Relaxed structures: C2/m NbTe2(20-1) on Cmmm Ta5B6(010)

2 cells of NbTe2(20-1) on 7 of Ta5B6(010), with [010] along [10-2]; the film is strained by +4.4% and −3.5% in the plane and +0.3% along its normal. The learned potential PET-MAD placed the film on the substrate, for up to three pairs of terminations. DFT then relaxed up to 6 Å on each side of the interface, with the rest of the substrate held and the rest of the film rigid, and the same atoms of each slab alone.

The interface (84 B, 12 Nb, 70 Ta and 24 Te atoms), relaxed in r2SCAN+rVV10:
190
Lattice="3.14 6.5629 0 -9.42 3.2814 0 0 0 48" pbc="T T F"
B -9.415 3.28 7.037
B -6.275 3.28 7.037
B -3.135 3.28 7.037
B 0.005 3.28 7.037
B -6.275 6.561 7.037
B -3.135 6.561 7.037
B 0.005 6.561 7.037
Ta -4.705 1.639 7.416
Ta -1.565 1.639 7.416
Ta -7.845 4.921 7.416
Ta -4.705 4.921 7.416
Ta -1.565 4.921 7.416
Ta 1.575 4.921 7.416
Ta -4.705 8.202 7.416
Ta -9.418 3.281 9.313
Ta -6.278 3.281 9.313
Ta -3.138 3.281 9.313
Ta 0.002 3.281 9.313
Ta -6.278 6.562 9.313
Ta -3.138 6.562 9.313
Ta 0.002 6.562 9.313
B -4.709 1.64 9.972
B -1.569 1.64 9.972
B -7.849 4.921 9.972
B -4.709 4.921 9.972
B -1.569 4.921 9.972
B 1.571 4.921 9.972
B -4.709 8.203 9.972
B -3.14 1.64 10.982
B 0 1.64 10.982
B -6.28 4.921 10.982
B -3.14 4.921 10.982
B 0 4.921 10.982
B -6.28 8.203 10.982
B -3.14 8.203 10.982
Ta -7.85 3.281 11.861
Ta -4.71 3.281 11.861
Ta -1.57 3.281 11.861
Ta 1.57 3.281 11.861
Ta -4.71 6.563 11.861
Ta -1.57 6.563 11.861
Ta 1.57 6.563 11.861
B -3.14 1.641 12.756
B 0 1.641 12.756
B -6.28 4.922 12.756
B -3.14 4.922 12.756
B 0 4.922 12.756
B -6.28 8.204 12.756
B -3.14 8.204 12.756
B -4.71 1.641 13.729
B -1.57 1.641 13.729
B -7.85 4.922 13.729
B -4.71 4.922 13.729
B -1.57 4.922 13.729
B 1.57 4.922 13.729
B -4.71 8.204 13.729
Ta 0 0 14.447
Ta -6.28 3.281 14.447
Ta -3.14 3.281 14.447
Ta 0 3.281 14.447
Ta -6.28 6.563 14.447
Ta -3.14 6.563 14.447
Ta 0 6.563 14.447
Ta -4.71 1.641 16.252
Ta -1.57 1.641 16.252
Ta -7.85 4.922 16.252
Ta -4.71 4.922 16.252
Ta -1.57 4.922 16.252
Ta 1.57 4.922 16.252
Ta -4.71 8.204 16.252
B 0 0 16.982
B -6.28 3.281 16.982
B -3.14 3.281 16.982
B 0 3.281 16.982
B -6.28 6.563 16.982
B -3.14 6.563 16.982
B 0 6.563 16.982
B -7.85 3.281 18.041
B -4.71 3.281 18.041
B -1.57 3.281 18.041
B 1.57 3.281 18.041
B -4.71 6.563 18.041
B -1.57 6.563 18.041
B 1.57 6.563 18.041
Ta -3.14 1.641 18.77
Ta 0 1.641 18.77
Ta -6.28 4.922 18.77
Ta -3.14 4.922 18.77
Ta 0 4.922 18.77
Ta -6.28 8.204 18.77
Ta -3.14 8.204 18.77
Ta -7.85 3.281 20.575
Ta -4.71 3.281 20.575
Ta -1.57 3.281 20.575
Ta 1.57 3.281 20.575
Ta -4.71 6.563 20.575
Ta -1.57 6.563 20.575
Ta 1.57 6.563 20.575
B -3.14 1.641 21.293
B 0 1.641 21.293
B -6.28 4.922 21.293
B -3.14 4.922 21.293
B 0 4.922 21.293
B -6.28 8.204 21.293
B -3.14 8.204 21.293
B -4.71 1.641 22.266
B -1.57 1.641 22.266
B -7.85 4.922 22.266
B -4.71 4.922 22.266
B -1.57 4.922 22.266
B 1.57 4.922 22.266
B -4.71 8.204 22.266
Ta -3.139 3.282 23.149
Ta 0.002 6.561 23.15
Ta -9.415 3.279 23.153
Ta -6.277 3.281 23.151
Ta 0 3.281 23.15
Ta -6.282 6.563 23.152
Ta -3.142 6.563 23.152
B -4.707 1.643 24.065
B -1.567 1.643 24.06
B -7.848 4.924 24.064
B -4.709 4.921 24.063
B -1.569 4.919 24.063
B 1.57 4.916 24.067
B -4.708 8.2 24.069
B -3.139 1.645 25.071
B 0.003 1.643 25.069
B -6.277 4.921 25.06
B -3.135 4.918 25.068
B 0.006 4.917 25.079
B -6.275 8.201 25.076
B -3.138 8.203 25.078
Ta -7.849 3.283 25.735
Ta -4.713 3.282 25.739
Ta -1.564 3.279 25.735
Ta -7.841 6.559 25.745
Ta -4.704 6.556 25.738
Ta -1.565 6.562 25.724
Ta 1.574 6.564 25.724
Ta -6.264 8.197 27.613
Ta -3.151 8.201 27.64
Ta -3.164 1.634 27.727
Ta 0.035 4.929 27.712
Ta -0.007 1.629 27.78
Ta -3.113 4.915 27.765
Ta -6.268 4.907 27.864
B -1.564 3.27 28.046
B -1.57 6.556 28.044
B 1.587 6.562 28.038
B -7.848 3.273 28.071
B -4.714 3.273 28.063
B -7.825 6.543 28.08
B -4.699 6.551 28.088
Te 0.966 4.859 30.526
Te -3.849 1.51 30.564
Te -0.397 1.553 30.621
Te -2.538 4.822 30.559
Te -6.174 4.788 30.916
Te -4.535 8.061 31.003
Nb -2.259 6.786 32.423
Nb -3.907 3.536 32.483
Nb -0.697 3.696 32.503
Nb 1.03 6.899 32.496
Nb -6.796 7.167 32.464
Nb -8.331 3.816 32.575
Te -6.075 2.555 33.926
Te -4.538 5.907 33.896
Te -2.322 2.481 34.401
Te 1.188 2.589 34.407
Te -0.742 5.775 34.402
Te 2.762 5.811 34.461
Te -6.085 4.535 37.155
Te -2.602 4.613 37.215
Te -4.515 7.816 37.155
Te -1.032 7.895 37.215
Te -0.409 1.226 37.702
Te 1.161 4.507 37.702
Nb -7.523 3.227 39.065
Nb -4.298 3.433 39.128
Nb -5.953 6.509 39.065
Nb -2.728 6.715 39.128
Nb -1.063 3.594 39.158
Nb 0.507 6.876 39.158
Te -8.179 5.595 40.555
Te -6.609 8.877 40.555
Te -6.008 2.257 41.052
Te -2.494 2.286 41.081
Te -4.438 5.538 41.052
Te -0.923 5.568 41.081

The strained slab of C2/m NbTe2(20-1) alone (12 Nb and 24 Te atoms), relaxed in r2SCAN+rVV10:
36
Lattice="3.14 6.5629 0 -9.42 3.2814 0 0 0 24" pbc="T T F"
Te -3.906 1.721 6.714
Te -2.338 5.002 6.714
Te -0.401 1.778 6.785
Te 1.167 5.061 6.787
Te -6.093 4.995 7.253
Te -4.523 8.274 7.253
Nb -3.802 3.73 8.645
Nb -2.23 7.011 8.646
Nb -0.561 3.9 8.709
Nb 1.008 7.18 8.708
Nb -8.293 4.065 8.777
Nb -6.725 7.346 8.778
Te -6.001 2.803 10.138
Te -4.43 6.088 10.138
Te -2.267 2.735 10.614
Te -0.695 6.015 10.612
Te 1.221 2.799 10.681
Te 2.792 6.08 10.68
Te -4.13 1.57 13.437
Te -6.043 4.773 13.376
Te -2.56 4.852 13.437
Te -4.473 8.054 13.376
Te -0.366 1.464 13.923
Te 1.204 4.746 13.923
Nb -7.48 3.465 15.287
Nb -4.256 3.672 15.349
Nb -5.91 6.747 15.287
Nb -2.686 6.953 15.349
Nb -1.021 3.833 15.379
Nb 0.549 7.114 15.379
Te -8.137 5.834 16.776
Te -6.567 9.115 16.776
Te -5.966 2.495 17.273
Te -2.451 2.525 17.302
Te -4.396 5.777 17.273
Te -0.881 5.806 17.302

The interface (84 B, 12 Nb, 70 Ta and 24 Te atoms), relaxed in r2SCAN+rVV10:
190
Lattice="3.14 6.5629 0 -9.42 3.2814 0 0 0 48" pbc="T T F"
B -4.709 1.64 6.873
B -1.569 1.64 6.873
B -7.849 4.921 6.873
B -4.709 4.921 6.873
B -1.569 4.921 6.873
B 1.571 4.921 6.873
B -4.709 8.203 6.873
Ta -6.281 3.278 7.614
Ta -3.141 3.278 7.614
Ta -0.001 3.278 7.614
Ta -6.281 6.559 7.614
Ta -3.141 6.559 7.614
Ta -0.001 6.559 7.614
Ta 3.139 6.559 7.614
B -1.572 1.637 8.587
B -7.852 4.919 8.587
B -4.712 4.919 8.587
B -1.572 4.919 8.587
B 1.568 4.919 8.587
B -4.712 8.2 8.587
B -1.572 8.2 8.587
B -3.143 1.639 9.543
B -0.003 1.639 9.543
B -6.283 4.921 9.543
B -3.143 4.921 9.543
B -0.003 4.921 9.543
B -6.283 8.202 9.543
B -3.143 8.202 9.543
Ta -7.851 3.28 10.267
Ta -4.711 3.28 10.267
Ta -1.571 3.28 10.267
Ta 1.569 3.28 10.267
Ta -4.711 6.561 10.267
Ta -1.571 6.561 10.267
Ta 1.569 6.561 10.267
Ta -3.14 1.641 12.078
Ta 0 1.641 12.078
Ta -6.28 4.922 12.078
Ta -3.14 4.922 12.078
Ta 0 4.922 12.078
Ta -6.28 8.204 12.078
Ta -3.14 8.204 12.078
B -7.85 3.281 12.808
B -4.71 3.281 12.808
B -1.57 3.281 12.808
B 1.57 3.281 12.808
B -4.71 6.563 12.808
B -1.57 6.563 12.808
B 1.57 6.563 12.808
B 0 0 13.867
B -6.28 3.281 13.867
B -3.14 3.281 13.867
B 0 3.281 13.867
B -6.28 6.563 13.867
B -3.14 6.563 13.867
B 0 6.563 13.867
Ta -4.71 1.641 14.596
Ta -1.57 1.641 14.596
Ta -7.85 4.922 14.596
Ta -4.71 4.922 14.596
Ta -1.57 4.922 14.596
Ta 1.57 4.922 14.596
Ta -4.71 8.204 14.596
Ta 0 0 16.401
Ta -6.28 3.281 16.401
Ta -3.14 3.281 16.401
Ta 0 3.281 16.401
Ta -6.28 6.563 16.401
Ta -3.14 6.563 16.401
Ta 0 6.563 16.401
B -4.71 1.641 17.119
B -1.57 1.641 17.119
B -7.85 4.922 17.119
B -4.71 4.922 17.119
B -1.57 4.922 17.119
B 1.57 4.922 17.119
B -4.71 8.204 17.119
B -3.14 1.641 18.092
B 0 1.641 18.092
B -6.28 4.922 18.092
B -3.14 4.922 18.092
B 0 4.922 18.092
B -6.28 8.204 18.092
B -3.14 8.204 18.092
Ta -7.85 3.281 18.988
Ta -4.71 3.281 18.988
Ta -1.57 3.281 18.988
Ta 1.57 3.281 18.988
Ta -4.71 6.563 18.988
Ta -1.57 6.563 18.988
Ta 1.57 6.563 18.988
B -3.14 1.641 19.883
B 0 1.641 19.883
B -6.28 4.922 19.883
B -3.14 4.922 19.883
B 0 4.922 19.883
B -6.28 8.204 19.883
B -3.14 8.204 19.883
B -4.71 1.641 20.856
B -1.57 1.641 20.856
B -7.85 4.922 20.856
B -4.71 4.922 20.856
B -1.57 4.922 20.856
B 1.57 4.922 20.856
B -4.71 8.204 20.856
Ta 0 0 21.574
Ta -6.28 3.281 21.574
Ta -3.14 3.281 21.574
Ta 0 3.281 21.574
Ta -6.28 6.563 21.574
Ta -3.14 6.563 21.574
Ta 0 6.563 21.574
Ta -4.707 1.641 23.389
Ta -1.569 1.643 23.39
Ta -7.85 4.922 23.388
Ta -4.707 4.92 23.388
Ta -1.568 4.918 23.389
Ta 1.571 4.92 23.387
Ta -4.707 8.202 23.386
B -9.414 3.282 24.095
B -6.274 3.282 24.089
B -3.137 3.283 24.097
B -0.001 3.281 24.095
B -6.282 6.559 24.092
B -3.139 6.557 24.1
B 0.003 6.559 24.105
B -7.849 3.282 25.213
B -4.705 3.282 25.211
B -1.566 3.28 25.211
B -7.846 6.559 25.211
B -4.703 6.559 25.218
B -1.564 6.559 25.214
B 1.572 6.56 25.218
Ta -3.135 1.639 25.864
Ta 0.002 1.641 25.865
Ta -6.273 4.921 25.861
Ta -3.132 4.92 25.874
Ta 0.003 4.917 25.869
Ta -6.278 8.202 25.852
Ta -3.136 8.201 25.852
Ta -1.552 6.558 27.738
Ta -7.872 3.273 27.831
Ta -4.679 6.569 27.807
Ta 1.559 6.559 27.77
Ta -4.715 3.266 27.886
Ta -1.556 3.266 27.947
Ta -7.826 6.556 27.864
B -3.138 1.632 28.199
B -0.005 1.63 28.189
B -6.277 4.909 28.176
B -3.117 4.9 28.211
B 0.013 4.908 28.221
B -6.277 8.196 28.173
B -3.123 8.202 28.163
Te -3.71 6.495 30.632
Te -8.54 3.138 30.679
Te -5.084 3.188 30.733
Te -7.225 6.45 30.672
Te -1.444 3.139 31.031
Te 0.209 6.407 31.105
Nb -6.938 8.408 32.537
Nb 0.824 1.877 32.592
Nb -5.374 5.327 32.61
Nb -2.063 5.513 32.573
Nb -3.652 8.533 32.603
Nb -3.592 2.165 32.683
Te -1.337 0.899 34.043
Te 0.199 4.253 34.003
Te -7.002 4.108 34.506
Te -3.492 4.215 34.519
Te -5.419 7.399 34.513
Te -1.918 7.439 34.568
Te -1.342 2.879 37.268
Te -7.28 6.239 37.329
Te 0.228 6.16 37.268
Te -5.71 9.52 37.329
Te -5.086 2.851 37.815
Te -3.516 6.133 37.815
Nb -2.78 1.571 39.179
Nb 0.445 1.777 39.241
Nb -1.21 4.853 39.179
Nb 2.015 5.059 39.241
Nb -5.741 5.22 39.271
Nb -4.171 8.501 39.271
Te -3.436 3.939 40.668
Te -1.866 7.221 40.668
Te -1.266 0.601 41.165
Te -7.171 3.912 41.194
Te 0.304 3.882 41.165
Te -5.601 7.193 41.194

The interface (84 B, 12 Nb, 70 Ta and 24 Te atoms), relaxed in r2SCAN+rVV10:
190
Lattice="3.14 6.5629 0 -9.42 3.2814 0 0 0 48" pbc="T T F"
B -3.137 1.637 7.095
B 0.003 1.637 7.095
B -6.277 4.918 7.095
B -3.137 4.918 7.095
B 0.003 4.918 7.095
B -6.277 8.2 7.095
B -3.137 8.2 7.095
Ta -7.847 3.278 7.474
Ta -4.707 3.278 7.474
Ta -1.567 3.278 7.474
Ta -7.847 6.559 7.474
Ta -4.707 6.559 7.474
Ta -1.567 6.559 7.474
Ta 1.573 6.559 7.474
Ta -3.139 1.637 9.375
Ta 0.001 1.637 9.375
Ta -6.279 4.919 9.375
Ta -3.139 4.919 9.375
Ta 0.001 4.919 9.375
Ta -6.279 8.2 9.375
Ta -3.139 8.2 9.375
B -7.85 3.279 10.054
B -4.71 3.279 10.054
B -1.57 3.279 10.054
B -7.85 6.56 10.054
B -4.71 6.56 10.054
B -1.57 6.56 10.054
B 1.57 6.56 10.054
B -6.28 3.279 11.135
B -3.14 3.279 11.135
B 0 3.279 11.135
B -6.28 6.56 11.135
B -3.14 6.56 11.135
B 0 6.56 11.135
B -6.28 9.842 11.135
Ta -1.57 1.639 11.853
Ta -7.85 4.92 11.853
Ta -4.71 4.92 11.853
Ta -1.57 4.92 11.853
Ta 1.57 4.92 11.853
Ta -4.71 8.201 11.853
Ta -1.57 8.201 11.853
Ta 0 0 13.656
Ta -6.28 3.281 13.656
Ta -3.14 3.281 13.656
Ta 0 3.281 13.656
Ta -6.28 6.563 13.656
Ta -3.14 6.563 13.656
Ta 0 6.563 13.656
B -4.71 1.641 14.375
B -1.57 1.641 14.375
B -7.85 4.922 14.375
B -4.71 4.922 14.375
B -1.57 4.922 14.375
B 1.57 4.922 14.375
B -4.71 8.204 14.375
B -3.14 1.641 15.347
B 0 1.641 15.347
B -6.28 4.922 15.347
B -3.14 4.922 15.347
B 0 4.922 15.347
B -6.28 8.204 15.347
B -3.14 8.204 15.347
Ta -7.85 3.281 16.243
Ta -4.71 3.281 16.243
Ta -1.57 3.281 16.243
Ta 1.57 3.281 16.243
Ta -4.71 6.563 16.243
Ta -1.57 6.563 16.243
Ta 1.57 6.563 16.243
B -3.14 1.641 17.138
B 0 1.641 17.138
B -6.28 4.922 17.138
B -3.14 4.922 17.138
B 0 4.922 17.138
B -6.28 8.204 17.138
B -3.14 8.204 17.138
B -4.71 1.641 18.111
B -1.57 1.641 18.111
B -7.85 4.922 18.111
B -4.71 4.922 18.111
B -1.57 4.922 18.111
B 1.57 4.922 18.111
B -4.71 8.204 18.111
Ta 0 0 18.829
Ta -6.28 3.281 18.829
Ta -3.14 3.281 18.829
Ta 0 3.281 18.829
Ta -6.28 6.563 18.829
Ta -3.14 6.563 18.829
Ta 0 6.563 18.829
Ta -4.71 1.641 20.634
Ta -1.57 1.641 20.634
Ta -7.85 4.922 20.634
Ta -4.71 4.922 20.634
Ta -1.57 4.922 20.634
Ta 1.57 4.922 20.634
Ta -4.71 8.204 20.634
B 0 0 21.364
B -6.28 3.281 21.364
B -3.14 3.281 21.364
B 0 3.281 21.364
B -6.28 6.563 21.364
B -3.14 6.563 21.364
B 0 6.563 21.364
B -7.85 3.281 22.423
B -4.71 3.281 22.423
B -1.57 3.281 22.423
B 1.57 3.281 22.423
B -4.71 6.563 22.423
B -1.57 6.563 22.423
B 1.57 6.563 22.423
Ta -3.14 1.641 23.152
Ta 0 1.641 23.152
Ta -6.28 4.922 23.152
Ta -3.14 4.922 23.152
Ta 0 4.922 23.152
Ta -6.28 8.204 23.152
Ta -3.14 8.204 23.152
Ta -7.855 3.286 24.965
Ta -4.714 3.284 24.954
Ta -1.563 3.28 24.966
Ta -4.712 6.547 24.967
Ta -1.567 6.548 24.962
Ta -7.847 6.556 24.99
Ta 1.57 6.552 24.972
B -3.145 1.643 25.681
B -0.001 1.637 25.715
B -6.282 4.915 25.741
B -3.142 4.905 25.727
B 0.007 4.916 25.727
B -6.273 8.196 25.713
B -3.139 8.2 25.665
B -4.687 8.191 26.645
B -1.586 8.186 26.634
B -1.59 1.627 26.653
B -7.866 4.924 26.704
B -4.717 4.918 26.698
B -1.558 4.913 26.684
B 1.6 4.919 26.704
Ta -6.29 3.283 27.522
Ta -3.169 3.26 27.532
Ta -3.128 6.549 27.529
Ta -9.388 3.277 27.55
Ta -0.022 3.276 27.57
Ta -6.282 6.562 27.588
Ta 0.02 6.567 27.557
B -4.691 1.65 28.329
B -1.493 1.665 28.339
B -4.729 8.22 28.335
B -7.838 4.918 28.448
B -4.699 4.918 28.426
B -1.602 4.928 28.401
B 1.546 4.943 28.434
Te -3.196 7.933 30.067
Te -2.698 1.27 30.204
Te -4.769 4.717 30.649
Te -1.365 4.726 30.593
Te -7.072 7.974 30.576
Te -8.362 4.644 30.716
Nb -6.346 3.092 32.192
Nb -2.984 3.098 32.244
Nb 0.369 3.673 32.319
Nb -4.618 6.999 32.273
Nb -1.191 6.967 32.349
Nb 1.944 6.968 32.307
Te -6.776 5.714 33.59
Te -3.077 5.567 33.936
Te -5.339 9.1 33.856
Te -1.14 2.417 34.238
Te 0.426 5.711 34.235
Te -4.732 2.382 34.267
Te -8.446 4.4 36.979
Te -4.963 4.479 37.04
Te -6.876 7.682 36.979
Te -3.393 7.76 37.04
Te -2.77 1.092 37.526
Te -1.2 4.373 37.526
Nb 1.107 3.093 38.89
Nb 2.676 6.374 38.89
Nb -6.659 3.299 38.952
Nb -3.424 3.46 38.982
Nb -5.089 6.58 38.952
Nb -1.854 6.742 38.982
Te -1.12 2.18 40.379
Te 0.45 5.461 40.379
Te -4.854 2.152 40.905
Te -6.799 5.404 40.876
Te -3.284 5.433 40.905
Te -5.229 8.685 40.876
